Relaxed crystal structures

La2ZnPtO6 (R-3), relaxed in r2SCAN:
{"group": "R-3", "cell": {"a": 5.708, "c": 13.306}, "sites": [["La", "6c", 0, 0, 0.2507], ["Zn", "3a", 0, 0, 0], ["Pt", "3b", 0, 0, 0.5], ["O", "18f", 0.0047, 0.4205, 0.2497]]}

KLaHfO4 (P-421m), relaxed in r2SCAN:
{"group": "P-42_1m", "cell": {"a": 5.68, "c": 13.737}, "sites": [["K", "4e", 0.2601, 0.7601, 0.5846], ["La", "4e", 0.2672, 0.7672, 0.8992], ["Hf", "4e", 0.2548, 0.7548, 0.2524], ["O", "2c", 0, 0.5, 0.2341], ["O", "2c", 0, 0.5, 0.7981], ["O", "4d", 0, 0, 0.2153], ["O", "4e", 0.203, 0.703, 0.0641], ["O", "4e", 0.2695, 0.7695, 0.39]]}

KLaSnO4 (P-421m), relaxed in r2SCAN:
{"group": "P-42_1m", "cell": {"a": 5.536, "c": 14.161}, "sites": [["K", "4e", 0.2572, 0.7572, 0.5808], ["La", "4e", 0.2622, 0.7622, 0.9007], ["Sn", "4e", 0.2539, 0.7539, 0.2574], ["O", "2c", 0, 0.5, 0.225], ["O", "2c", 0, 0.5, 0.7937], ["O", "4d", 0, 0, 0.2144], ["O", "4e", 0.2188, 0.7188, 0.0646], ["O", "4e", 0.2613, 0.7613, 0.3935]]}

KLaPtO4 (P-421m), relaxed in r2SCAN:
{"group": "P-42_1m", "cell": {"a": 5.65, "c": 13.056}, "sites": [["K", "4e", 0.2522, 0.7522, 0.5923], ["La", "4e", 0.2543, 0.7543, 0.893], ["Pt", "4e", 0.2511, 0.7511, 0.2458], ["O", "2c", 0, 0.5, 0.2226], ["O", "2c", 0, 0.5, 0.7846], ["O", "4d", 0, 0, 0.2189], ["O", "4e", 0.2418, 0.7418, 0.0731], ["O", "4e", 0.2545, 0.7545, 0.3929]]}

KLaHfO4 (P4/nmm), relaxed in r2SCAN:
{"group": "P4/nmm", "origin": 2, "cell": {"a": 4.03, "c": 13.948}, "sites": [["K", "2c", 0.25, 0.25, 0.5861], ["La", "2c", 0.25, 0.25, 0.9084], ["Hf", "2c", 0.25, 0.25, 0.2596], ["O", "4f", 0.75, 0.25, 0.2197], ["O", "2a", 0.75, 0.25, 0], ["O", "2c", 0.25, 0.25, 0.3944]]}

KLaZrO4 (P-421m), relaxed in r2SCAN:
{"group": "P-42_1m", "cell": {"a": 5.732, "c": 13.688}, "sites": [["K", "4e", 0.2615, 0.7615, 0.5857], ["La", "4e", 0.2694, 0.7694, 0.8994], ["Zr", "4e", 0.2556, 0.7556, 0.2522], ["O", "2c", 0, 0.5, 0.2361], ["O", "2c", 0, 0.5, 0.8008], ["O", "4d", 0, 0, 0.2142], ["O", "4e", 0.1979, 0.6979, 0.0632], ["O", "4e", 0.2719, 0.7719, 0.3908]]}
